Relaxed structures from a DFT study of a C dangling bond (backed by three Si) near the interface of SiO2 on the polar faces of 4H-SiC

They can include metastable forms and reference structures, such as a clean host or a free molecule. Learned potentials proposed many of the starting structures, and made any amorphous part.

A reaction's end (C91FH9O64Si120), relaxed in r2SCAN:
285
Lattice="11.0972 0 0 -0.4268 11.089 0 -0.8096 0.6209 25.9901" pbc="T T T"
C 4.051 4.635 0.503
C 4.935 1.624 0.65
C 3.15 7.626 0.612
C 1.88 2.38 0.745
C 0.948 5.297 0.717
C 6.142 6.868 0.7
C 8.269 9.029 0.699
C 2.322 10.552 0.733
C 10.84 0.117 0.761
C 7.944 1.05 0.751
C 9.996 3.05 0.782
C 7.017 3.891 0.788
C 9.164 6.072 0.816
C 0.174 8.29 0.8
C 5.276 9.834 0.85
Si 3.622 2.897 1.221
Si 2.736 5.85 1.154
Si 5.723 5.132 1.294
Si 4.847 8.06 1.341
Si 1.888 8.818 1.334
Si 7.047 10.332 1.272
Si 1.455 0.658 1.36
Si 6.582 2.178 1.368
Si 0.592 3.575 1.373
Si 8.723 4.32 1.392
Si -0.24 6.586 1.429
Si 7.838 7.326 1.353
Si 9.977 9.502 1.372
Si 3.996 11.073 1.413
Si 9.626 1.368 1.496
C 2.736 5.845 3.119
C 1.46 0.669 3.25
C 3.609 2.899 3.159
C 5.715 5.115 3.198
C 7.862 7.322 3.236
C 4.863 8.076 3.222
C 1.894 8.808 3.228
C 7.016 10.312 3.192
C 9.59 1.389 3.332
C 6.581 2.155 3.25
C 0.608 3.607 3.256
C 8.724 4.359 3.265
C -0.234 6.573 3.285
C 9.989 9.523 3.256
C 4.014 11.046 3.273
Si 5.296 3.391 3.847
Si 2.329 4.127 3.815
Si 4.433 6.34 3.825
Si 1.485 7.074 3.847
Si 6.579 8.571 3.839
Si 6.159 0.435 3.871
Si 3.166 1.189 3.869
Si 0.201 1.895 3.916
Si 8.289 2.635 3.894
Si 10.436 4.844 3.889
Si 7.426 5.596 3.856
Si 9.571 7.806 3.887
Si 3.59 9.309 3.873
Si 0.609 10.029 3.876
Si 8.716 10.752 3.898
C 5.303 3.384 5.749
C 2.334 4.128 5.732
C 7.434 5.598 5.749
C 4.444 6.345 5.73
C 1.485 7.076 5.746
C 6.58 8.567 5.739
C 6.162 0.419 5.762
C 3.172 1.179 5.769
C 0.193 1.898 5.793
C 8.289 2.634 5.775
C 10.435 4.851 5.769
C 9.576 7.809 5.771
C 3.598 9.305 5.766
C 0.614 10.032 5.774
C 8.715 10.756 5.78
Si 1.472 0.671 6.408
Si 9.572 1.397 6.389
Si 6.578 2.141 6.383
Si 3.603 2.898 6.392
Si 0.632 3.63 6.382
Si 8.721 4.364 6.376
Si 5.721 5.114 6.365
Si 2.753 5.846 6.383
Si -0.224 6.58 6.373
Si 7.857 7.329 6.367
Si 4.876 8.069 6.376
Si 1.898 8.8 6.393
Si 10.003 9.534 6.401
Si 7.007 10.279 6.401
Si 4.027 11.029 6.396
C 5.722 5.116 8.25
C 7.858 7.336 8.243
C 1.473 0.674 8.298
C 9.573 1.395 8.263
C 6.577 2.131 8.266
C 3.608 2.891 8.291
C 0.64 3.631 8.262
C 8.727 4.362 8.254
C 2.754 5.846 8.284
C -0.217 6.585 8.251
C 4.882 8.068 8.271
C 1.901 8.8 8.284
C 10.007 9.539 8.287
C 7.01 10.283 8.293
C 4.029 11.025 8.293
Si 6.989 3.863 8.845
Si 9.159 6.118 8.835
Si 7.87 0.922 8.922
Si 4.878 1.657 8.945
Si 1.905 2.405 8.931
Si 10.035 3.11 8.857
Si 4.029 4.613 8.925
Si 1.048 5.35 8.917
Si 6.16 6.835 8.896
Si 3.184 7.57 8.923
Si 0.194 8.304 8.909
Si 8.293 9.049 8.911
Si 5.305 9.788 8.928
Si 2.326 10.526 8.923
Si -0.669 11.27 8.916
C 10.05 3.099 10.72
C 6.984 3.853 10.697
C 9.161 6.124 10.685
C 7.877 0.926 10.834
C 1.906 2.413 10.838
C 4.036 4.614 10.833
C 1.05 5.347 10.828
C 6.165 6.834 10.794
C 3.191 7.572 10.831
C 0.192 8.299 10.801
C 8.295 9.049 10.807
C 5.308 9.788 10.834
C 2.325 10.527 10.811
C -0.669 11.278 10.809
C 4.879 1.655 10.875
Si 8.731 4.359 11.115
Si 1.472 0.678 11.421
Si 5.77 5.096 11.401
Si -0.258 6.565 11.41
Si 7.881 7.303 11.401
Si 1.896 8.803 11.432
Si 10.013 9.547 11.409
Si 9.586 1.43 11.464
Si 6.605 2.168 11.46
Si 3.6 2.904 11.509
Si 0.603 3.626 11.467
Si 2.763 5.848 11.466
Si 4.901 8.064 11.475
Si 7.02 10.283 11.451
Si 4.02 11.002 11.487
C 8.74 4.342 12.84
C 1.48 0.679 13.278
C 5.817 5.083 13.282
C -0.283 6.537 13.313
C 7.902 7.274 13.299
C 1.88 8.799 13.309
C 10.018 9.562 13.28
C 7.023 10.283 13.341
C 9.587 1.457 13.445
C 6.622 2.18 13.392
C 0.567 3.63 13.423
C 2.785 5.863 13.373
C 4.922 8.058 13.419
C 4.021 10.983 13.408
C 3.585 2.923 13.473
Si 7.638 5.441 13.814
Si 8.357 2.883 13.898
Si 10.197 4.797 13.868
Si 4.557 6.302 13.937
Si 1.423 7.075 13.914
Si 9.598 7.818 13.863
Si 0.62 10.048 13.902
Si 8.731 10.782 13.945
Si 6.17 0.431 13.971
Si 3.167 1.149 13.975
Si 0.232 1.877 14.005
Si 5.35 3.414 13.973
Si 6.665 8.53 13.981
Si 3.561 9.22 14.045
Si 2.251 4.198 14.054
C 8.72 4.411 15.165
H 1.265 7.148 15.362
O 9.543 7.951 15.494
O 0.676 10.215 15.55
O 6.049 0.44 15.585
O 2.97 1.024 15.609
O 5.515 3.622 15.606
O 4.802 6.167 15.568
O 6.995 8.568 15.615
O 8.737 10.526 15.579
O 0.45 1.666 15.665
O 2.007 4.483 15.672
O 3.342 8.949 15.667
Si 8.495 9.015 16.149
Si 1.544 0.545 16.24
H 8.699 4.454 16.251
Si 5.2 4.914 16.531
H 10.432 1.781 17.042
Si 6.249 0.75 17.143
Si 2.417 5.132 17.108
O 2.471 6.75 17.112
Si 3.098 8.25 17.125
O 7.468 1.798 17.285
O 3.897 4.569 17.424
O 6.298 5.282 17.653
O 8.78 8.963 17.714
O 4.914 1.423 17.781
O 4.556 8.199 17.816
O 6.144 10.402 17.837
O 1.243 11.495 17.84
O 10.046 1.543 17.898
O 2.101 9.09 18.087
Si 8.639 2.153 18.347
O 1.513 4.582 18.331
O 8.745 3.774 18.5
Si 5.628 9.085 18.627
O 8.98 6.475 18.69
Si 8.423 7.979 18.943
O 6.807 8.06 19.045
Si 1.502 10.322 18.958
Si 4.58 2.208 19.165
O 3.018 2.601 19.265
Si 5.917 5.029 19.251
O 5.524 3.474 19.405
Si 8.736 5.069 19.476
Si 1.9 3.692 19.647
O 8.211 1.42 19.724
H 4.864 5.92 19.727
O 0.098 10.005 19.679
O 4.94 9.606 19.981
O 7.261 5.229 20.13
O 0.548 2.971 20.172
O 2.549 10.66 20.167
O 4.971 1.183 20.343
O 9.08 8.566 20.282
O 9.834 4.85 20.631
H 3.056 7.481 20.625
Si 4.088 10.77 20.702
Si -0.978 9.67 20.84
O 2.444 4.64 20.871
Si 8.697 1.151 21.236
Si -0.49 3.576 21.277
H 4.339 7.951 21.292
O 9.271 10.964 21.311
O 3.442 7.662 21.487
O 9.543 2.455 21.698
O 0.964 6.621 21.733
O 7.36 0.95 22.128
O -0.219 8.994 22.102
Si 1.654 5.218 22.175
O 4.565 10.649 22.248
O 0.433 4.157 22.492
Si 0.163 7.578 22.762
Si 5.675 11.55 23.043
O 9.902 6.777 23.193
O 2.518 5.462 23.516
O 5.287 1.631 23.765
O 8.764 4.466 24.108
O 1.105 7.749 24.072
O 2.132 10.006 24.186
O 2.709 1.515 24.33
O 9.645 2.014 24.3
O 4.125 3.689 24.262
O 5.073 5.996 24.316
O 3.893 8.169 24.281
O 6.633 8.28 24.276
O 6.332 10.747 24.259
O -0.006 11.399 24.317
O 8.802 10.297 24.368
Si 9.537 5.875 24.473
Si 3.678 5.167 24.605
Si 4.132 2.174 24.738
Si 2.378 8.514 24.725
Si 5.287 7.526 24.819
Si 7.353 9.667 24.828
Si 1.499 11.302 24.861
Si 9.616 11.639 24.884
Si 8.736 3.129 25.05
O -0.152 5.634 25.288
O 7.37 2.187 25.357
O 8.512 6.782 25.356
F 4.219 10.584 25.421
H 0.991 3.012 25.639
H 6.232 4.493 25.684
H -0.658 8.866 25.694

A reaction's end (C91FH9O64Si120), relaxed in r2SCAN:
285
Lattice="11.0972 0 0 -0.4268 11.089 0 -0.8096 0.6209 25.9901" pbc="T T T"
C 4.046 4.631 0.507
C 3.151 7.63 0.615
C 4.928 1.62 0.657
C 1.875 2.38 0.745
C 0.944 5.296 0.717
C 6.129 6.869 0.695
C 8.257 9.036 0.693
C 2.321 10.551 0.729
C 10.831 0.121 0.759
C 7.937 1.048 0.758
C 9.989 3.052 0.785
C 7.012 3.891 0.788
C 9.16 6.077 0.806
C 0.168 8.295 0.797
C 5.265 9.837 0.842
Si 3.617 2.891 1.226
Si 2.733 5.852 1.155
Si 5.717 5.132 1.297
Si 7.828 7.327 1.346
Si 1.884 8.822 1.335
Si 7.024 10.335 1.288
Si 1.453 0.655 1.357
Si 6.574 2.177 1.371
Si 0.588 3.574 1.375
Si 8.718 4.323 1.389
Si -0.244 6.589 1.426
Si 4.846 8.074 1.353
Si 9.969 9.507 1.37
Si 3.998 11.068 1.425
Si 9.617 1.369 1.501
C 2.732 5.845 3.118
C 1.455 0.669 3.248
C 3.604 2.899 3.162
C 5.711 5.115 3.198
C 7.856 7.323 3.23
C 4.857 8.072 3.231
C 1.89 8.809 3.227
C 7.011 10.31 3.2
C 9.584 1.39 3.334
C 6.576 2.155 3.252
C 0.603 3.607 3.256
C 8.72 4.361 3.262
C -0.238 6.574 3.281
C 9.983 9.524 3.253
C 4.005 11.047 3.284
Si 5.291 3.391 3.849
Si 2.324 4.127 3.816
Si 4.428 6.34 3.829
Si 1.481 7.075 3.846
Si 6.573 8.57 3.844
Si 6.151 0.435 3.876
Si 3.159 1.189 3.873
Si 0.196 1.895 3.916
Si 8.283 2.637 3.895
Si 10.431 4.846 3.888
Si 7.422 5.598 3.855
Si 9.566 7.807 3.884
Si 3.585 9.309 3.878
Si 0.604 10.03 3.876
Si 8.71 10.752 3.901
C 5.299 3.384 5.75
C 2.33 4.129 5.732
C 7.43 5.599 5.747
C 4.44 6.344 5.733
C 1.481 7.077 5.745
C 6.577 8.568 5.741
C 6.158 0.42 5.765
C 3.167 1.18 5.772
C 0.189 1.899 5.793
C 8.286 2.636 5.774
C 10.432 4.853 5.768
C 9.572 7.81 5.768
C 3.594 9.306 5.769
C 0.609 10.034 5.773
C 8.711 10.757 5.781
Si 1.467 0.673 6.41
Si 9.568 1.399 6.39
Si 6.574 2.143 6.385
Si 3.599 2.899 6.394
Si 0.628 3.632 6.382
Si 8.717 4.366 6.376
Si 5.717 5.114 6.367
Si 2.749 5.847 6.385
Si -0.228 6.582 6.372
Si 7.854 7.33 6.367
Si 4.872 8.069 6.378
Si 1.894 8.801 6.394
Si 9.999 9.535 6.401
Si 7.004 10.28 6.403
Si 4.023 11.031 6.398
C 5.719 5.117 8.25
C -0.22 6.587 8.249
C 7.856 7.338 8.243
C 1.47 0.675 8.298
C 9.57 1.397 8.262
C 6.574 2.133 8.267
C 3.605 2.893 8.292
C 0.637 3.633 8.261
C 8.724 4.364 8.253
C 2.751 5.847 8.284
C 4.879 8.069 8.272
C 1.898 8.802 8.284
C 10.004 9.54 8.286
C 7.007 10.285 8.293
C 4.026 11.027 8.293
Si 6.987 3.865 8.846
Si 9.156 6.12 8.835
Si 7.868 0.924 8.923
Si 4.875 1.659 8.947
Si 1.902 2.407 8.932
Si 10.033 3.112 8.858
Si 4.026 4.615 8.926
Si 1.046 5.352 8.917
Si 6.158 6.837 8.896
Si 3.181 7.572 8.924
Si 0.191 8.306 8.909
Si 8.29 9.051 8.911
Si 5.302 9.79 8.929
Si 2.323 10.528 8.923
Si -0.672 11.272 8.916
C 10.049 3.102 10.72
C 6.982 3.855 10.696
C 9.16 6.126 10.684
C 7.875 0.929 10.834
C 1.904 2.416 10.838
C 4.035 4.617 10.833
C 1.049 5.35 10.827
C 6.164 6.836 10.792
C 3.19 7.574 10.83
C 0.19 8.302 10.799
C 8.293 9.051 10.806
C 5.307 9.79 10.832
C 2.323 10.53 10.81
C -0.671 11.281 10.808
C 4.877 1.658 10.874
Si 8.73 4.361 11.115
Si 1.47 0.681 11.42
Si 5.769 5.099 11.401
Si -0.259 6.568 11.41
Si 7.88 7.305 11.4
Si 1.894 8.806 11.431
Si 10.011 9.549 11.409
Si 9.585 1.432 11.464
Si 6.604 2.171 11.46
Si 3.598 2.908 11.511
Si 0.602 3.629 11.468
Si 2.762 5.851 11.467
Si 4.901 8.066 11.472
Si 7.018 10.285 11.451
Si 4.019 11.005 11.486
C 8.74 4.345 12.839
C 1.479 0.684 13.277
C 5.816 5.086 13.281
C -0.283 6.541 13.312
C 7.902 7.277 13.297
C 1.879 8.803 13.306
C 10.018 9.566 13.278
C 7.022 10.286 13.34
C 9.586 1.46 13.444
C 6.621 2.183 13.392
C 0.567 3.635 13.423
C 2.785 5.867 13.374
C 4.924 8.06 13.412
C 4.021 10.986 13.405
C 3.584 2.926 13.475
Si 7.637 5.445 13.813
Si 8.356 2.886 13.897
Si 10.196 4.801 13.867
Si 4.558 6.307 13.935
Si 1.422 7.08 13.914
Si 9.598 7.822 13.861
Si 0.62 10.053 13.901
Si 8.731 10.785 13.944
Si 6.169 0.434 13.969
Si 3.167 1.151 13.976
Si 0.231 1.882 14.002
Si 5.35 3.418 13.976
Si 6.665 8.533 13.979
Si 3.563 9.221 14.039
Si 2.251 4.203 14.059
C 8.719 4.415 15.164
H 1.261 7.154 15.362
O 9.544 7.954 15.492
O 0.672 10.224 15.548
O 6.046 0.443 15.583
O 2.968 1.028 15.61
O 5.519 3.63 15.608
O 4.806 6.174 15.564
O 6.998 8.568 15.612
O 8.736 10.529 15.578
O 0.447 1.675 15.661
O 2.008 4.489 15.677
O 3.356 8.94 15.653
Si 8.496 9.017 16.148
Si 1.539 0.553 16.24
H 8.698 4.457 16.25
Si 5.206 4.925 16.532
H 10.441 1.781 17.038
Si 6.261 0.735 17.142
Si 2.424 5.148 17.11
O 2.471 6.762 17.105
Si 3.111 8.257 17.122
O 7.473 1.794 17.279
O 3.903 4.581 17.423
O 6.304 5.299 17.652
O 8.792 8.962 17.712
O 1.645 0.435 17.843
O 4.929 1.403 17.794
O 4.571 8.209 17.8
O 6.174 10.387 17.82
O 10.053 1.544 17.893
O 2.102 9.144 18.014
Si 8.643 2.147 18.338
O 1.524 4.595 18.339
O 8.749 3.766 18.503
Si 5.636 9.08 18.627
O 8.992 6.471 18.679
Si 8.43 7.975 18.935
Si 1.518 10.333 18.935
O 6.819 8.056 19.043
Si 4.6 2.215 19.163
O 3.035 2.605 19.254
Si 5.918 5.049 19.251
O 5.54 3.485 19.388
Si 8.739 5.068 19.467
Si 1.915 3.688 19.637
O 8.225 1.403 19.716
H 4.866 5.933 19.737
O 0.129 9.982 19.677
O 4.97 9.647 19.966
O 7.271 5.232 20.128
O 2.563 10.704 20.133
O 0.563 2.97 20.169
O 9.101 8.551 20.277
O 4.99 1.212 20.362
F 2.923 7.77 20.407
O 9.846 4.851 20.62
Si 4.098 10.784 20.672
H 2.177 7.365 20.822
Si -0.951 9.65 20.827
O 2.456 4.617 20.886
Si 8.732 1.133 21.218
Si -0.487 3.572 21.259
O 9.307 10.95 21.304
O 9.558 2.445 21.685
O 1.044 6.628 21.75
O 7.404 0.926 22.132
O -0.196 8.964 22.096
Si 1.668 5.168 22.192
O 4.552 10.667 22.232
O 0.418 4.159 22.494
Si 0.176 7.563 22.784
Si 5.677 11.578 22.983
O 9.928 6.735 23.173
O 2.543 5.443 23.51
O 5.306 1.643 23.746
O 8.743 4.469 24.113
O 1.117 7.7 24.092
O 2.039 9.967 24.13
O 3.877 8.15 24.239
O 6.247 10.706 24.236
O 2.711 1.496 24.305
O 9.651 2.036 24.296
O 4.121 3.662 24.282
O 5.071 5.98 24.319
O 6.621 8.276 24.281
O 8.749 10.347 24.341
O -0.018 11.407 24.327
Si 9.537 5.864 24.473
Si 3.686 5.139 24.623
Si 4.135 2.135 24.746
Si 2.374 8.518 24.736
Si 5.271 7.513 24.813
Si 7.341 9.665 24.827
H 4.863 10.501 24.882
Si 1.5 11.287 24.852
Si 9.607 11.66 24.884
Si 8.728 3.132 25.056
O -0.156 5.617 25.289
O 8.527 6.8 25.344
O 7.378 2.163 25.356
O 4.072 10.623 25.446
H 0.989 3.01 25.639
H 6.227 4.49 25.684
H -0.66 8.872 25.691

A reaction's end (C91FH9O64Si120), relaxed in r2SCAN:
285
Lattice="11.0972 0 0 -0.4268 11.089 0 -0.8096 0.6209 25.9901" pbc="T T T"
C 4.043 4.633 0.499
C 4.929 1.622 0.643
C 3.145 7.624 0.619
C 7.938 1.049 0.746
C 1.873 2.378 0.741
C 0.941 5.296 0.713
C 6.131 6.87 0.701
C 8.261 9.028 0.694
C 2.316 10.55 0.731
C 10.834 0.115 0.758
C 9.99 3.048 0.778
C 7.01 3.89 0.785
C 9.157 6.071 0.808
C 0.168 8.289 0.797
C 5.271 9.83 0.851
Si 3.615 2.894 1.217
Si 2.729 5.845 1.156
Si 5.714 5.129 1.292
Si 7.832 7.326 1.349
Si 4.842 8.06 1.349
Si 1.879 8.818 1.336
Si 7.042 10.331 1.272
Si 1.448 0.656 1.357
Si 6.576 2.176 1.364
Si 0.586 3.573 1.369
Si 8.717 4.318 1.387
Si -0.247 6.585 1.425
Si 9.97 9.501 1.369
Si 3.99 11.071 1.408
Si 9.62 1.366 1.492
C 2.73 5.842 3.117
C 1.454 0.667 3.246
C 6.575 2.153 3.246
C 3.603 2.897 3.155
C 5.709 5.114 3.194
C 7.856 7.321 3.232
C 4.856 8.074 3.225
C 1.888 8.807 3.227
C 7.01 10.31 3.19
C 9.584 1.387 3.328
C 0.602 3.606 3.252
C 8.718 4.357 3.26
C -0.24 6.571 3.28
C 9.983 9.521 3.253
C 4.009 11.043 3.269
Si 5.29 3.389 3.844
Si 2.323 4.124 3.813
Si 4.427 6.337 3.825
Si 1.478 7.072 3.845
Si 6.574 8.569 3.839
Si 6.153 0.433 3.869
Si 3.16 1.187 3.865
Si 0.195 1.893 3.913
Si 8.283 2.634 3.891
Si 10.43 4.843 3.885
Si 7.421 5.595 3.852
Si 9.565 7.804 3.884
Si 3.583 9.308 3.873
Si 0.602 10.028 3.875
Si 8.71 10.751 3.896
C 5.297 3.382 5.745
C 2.329 4.126 5.728
C 7.428 5.596 5.744
C 4.438 6.343 5.728
C 1.479 7.074 5.743
C 6.575 8.566 5.737
C 6.156 0.417 5.758
C 3.167 1.177 5.765
C 0.187 1.897 5.789
C 8.284 2.633 5.77
C 10.43 4.85 5.765
C 9.571 7.808 5.767
C 3.592 9.304 5.763
C 0.608 10.031 5.771
C 8.709 10.755 5.777
Si 1.466 0.67 6.406
Si 9.566 1.396 6.386
Si 6.572 2.14 6.38
Si 3.598 2.896 6.389
Si 0.626 3.629 6.379
Si 8.715 4.362 6.373
Si 5.716 5.112 6.362
Si 2.747 5.845 6.381
Si -0.23 6.579 6.37
Si 7.852 7.328 6.364
Si 4.87 8.067 6.374
Si 1.892 8.798 6.39
Si 9.997 9.532 6.398
Si 7.002 10.278 6.399
Si 4.022 11.028 6.394
C 8.721 4.36 8.25
C 5.716 5.115 8.246
C -0.223 6.584 8.247
C 7.852 7.335 8.239
C 1.468 0.672 8.294
C 9.567 1.394 8.258
C 6.571 2.13 8.262
C 3.603 2.889 8.287
C 0.634 3.63 8.258
C 2.748 5.844 8.28
C 4.876 8.066 8.268
C 1.896 8.799 8.28
C 10.001 9.538 8.283
C 7.005 10.282 8.289
C 4.024 11.024 8.289
Si 6.984 3.861 8.842
Si 9.153 6.117 8.832
Si 7.865 0.921 8.919
Si 4.873 1.655 8.942
Si 1.9 2.404 8.928
Si 10.03 3.109 8.854
Si 4.024 4.612 8.921
Si 1.043 5.349 8.914
Si 6.155 6.834 8.893
Si 3.178 7.568 8.92
Si 0.188 8.303 8.905
Si 8.288 9.048 8.908
Si 5.299 9.787 8.925
Si 2.321 10.525 8.919
Si -0.674 11.268 8.913
C 10.045 3.098 10.715
C 6.979 3.852 10.692
C 9.155 6.122 10.681
C 7.872 0.925 10.829
C 1.901 2.412 10.834
C 4.031 4.612 10.828
C 1.045 5.346 10.824
C 6.16 6.833 10.79
C 3.186 7.571 10.826
C 0.187 8.298 10.796
C 8.29 9.047 10.802
C 5.304 9.787 10.829
C 2.32 10.526 10.807
C -0.674 11.277 10.804
C 4.874 1.653 10.87
Si 8.726 4.357 11.111
Si 1.467 0.677 11.417
Si 5.765 5.095 11.397
Si -0.263 6.564 11.407
Si 7.876 7.302 11.398
Si 1.89 8.802 11.428
Si 10.008 9.546 11.406
Si 7.015 10.282 11.447
Si 9.582 1.429 11.46
Si 6.6 2.167 11.456
Si 3.595 2.903 11.506
Si 0.598 3.625 11.464
Si 2.758 5.847 11.462
Si 4.896 8.063 11.471
Si 4.016 11.001 11.484
C 8.736 4.341 12.835
C 1.475 0.678 13.274
C 5.812 5.082 13.276
C -0.288 6.536 13.309
C 7.897 7.273 13.296
C 1.875 8.799 13.303
C 10.013 9.561 13.275
C 7.019 10.282 13.335
C 9.583 1.456 13.441
C 6.617 2.178 13.386
C 0.563 3.629 13.418
C 2.781 5.862 13.368
C 4.917 8.058 13.414
C 4.017 10.982 13.404
C 3.58 2.921 13.468
Si 7.633 5.44 13.81
Si 8.352 2.882 13.894
Si 10.192 4.796 13.864
Si 4.553 6.301 13.932
Si 1.418 7.075 13.91
Si 9.593 7.818 13.86
Si 0.615 10.047 13.898
Si 8.727 10.781 13.94
Si 6.167 0.43 13.966
Si 3.162 1.147 13.972
Si 0.228 1.876 14.001
Si 5.345 3.413 13.968
Si 6.66 8.53 13.978
Si 3.555 9.219 14.041
Si 2.247 4.197 14.05
C 8.715 4.411 15.16
H 1.258 7.148 15.357
O 9.539 7.952 15.491
O 0.67 10.215 15.546
O 6.054 0.436 15.581
O 2.965 1.022 15.605
O 5.513 3.62 15.599
O 4.8 6.165 15.561
O 6.992 8.571 15.612
O 8.734 10.528 15.573
O 0.446 1.666 15.66
O 2.003 4.483 15.666
O 3.332 8.948 15.659
Si 8.492 9.017 16.145
Si 1.539 0.544 16.239
H 8.694 4.453 16.246
Si 5.199 4.913 16.525
H 10.432 1.787 17.037
Si 6.248 0.758 17.137
Si 2.414 5.133 17.104
O 2.467 6.749 17.1
Si 3.096 8.247 17.12
O 7.467 1.804 17.282
O 3.895 4.567 17.414
O 6.301 5.279 17.642
O 8.776 8.972 17.71
O 4.909 1.435 17.759
O 4.565 8.198 17.785
O 6.136 10.415 17.847
O 1.235 11.495 17.839
O 10.044 1.548 17.891
O 2.107 9.1 18.076
Si 8.64 2.165 18.341
O 1.51 4.575 18.32
O 8.751 3.785 18.487
Si 5.621 9.083 18.61
O 8.979 6.487 18.685
Si 8.419 7.989 18.941
O 6.803 8.069 19.04
Si 1.499 10.319 18.955
Si 4.581 2.215 19.148
Si 5.912 5.035 19.243
O 3.018 2.597 19.261
O 5.53 3.474 19.394
Si 8.734 5.078 19.467
Si 1.901 3.693 19.64
O 8.217 1.441 19.723
H 4.851 5.916 19.704
O 0.096 10.004 19.679
O 4.902 9.58 19.963
O 7.26 5.232 20.119
O 0.548 2.976 20.168
O 2.54 10.665 20.171
O 4.985 1.177 20.313
O 9.07 8.58 20.281
O 9.835 4.862 20.62
Si 4.087 10.775 20.679
Si -0.983 9.68 20.839
O 2.451 4.638 20.858
H 4.368 7.875 20.914
Si 8.703 1.171 21.234
Si -0.483 3.595 21.272
O 9.273 10.98 21.31
O 3.878 7.334 21.54
O 9.55 2.473 21.702
O 0.991 6.66 21.733
O 7.36 0.966 22.122
Si 1.675 5.248 22.148
O -0.234 9.005 22.11
O 4.567 10.648 22.227
H 3.942 7.822 22.369
O 0.443 4.194 22.477
Si 0.156 7.585 22.757
Si 5.675 11.555 23.028
O 9.901 6.772 23.185
O 2.53 5.488 23.501
O 5.277 1.625 23.758
O 8.761 4.464 24.104
O 1.089 7.759 24.08
O 2.136 10.003 24.191
O 6.328 10.746 24.241
O 2.702 1.51 24.326
O 9.642 2.01 24.298
O 4.108 3.686 24.253
O 5.074 5.989 24.33
O 3.87 8.147 24.261
O 6.617 8.281 24.277
O -0.012 11.388 24.314
O 8.795 10.293 24.366
Si 9.535 5.873 24.465
Si 3.672 5.165 24.598
Si 4.125 2.171 24.731
Si 2.357 8.513 24.747
Si 5.282 7.519 24.826
Si 7.344 9.669 24.823
Si 1.492 11.3 24.86
Si 9.61 11.635 24.88
Si 8.731 3.127 25.045
O -0.156 5.633 25.285
O 8.509 6.783 25.348
O 7.365 2.184 25.351
F 4.226 10.557 25.419
H 0.984 3.01 25.635
H 6.226 4.491 25.681
H -0.663 8.866 25.692
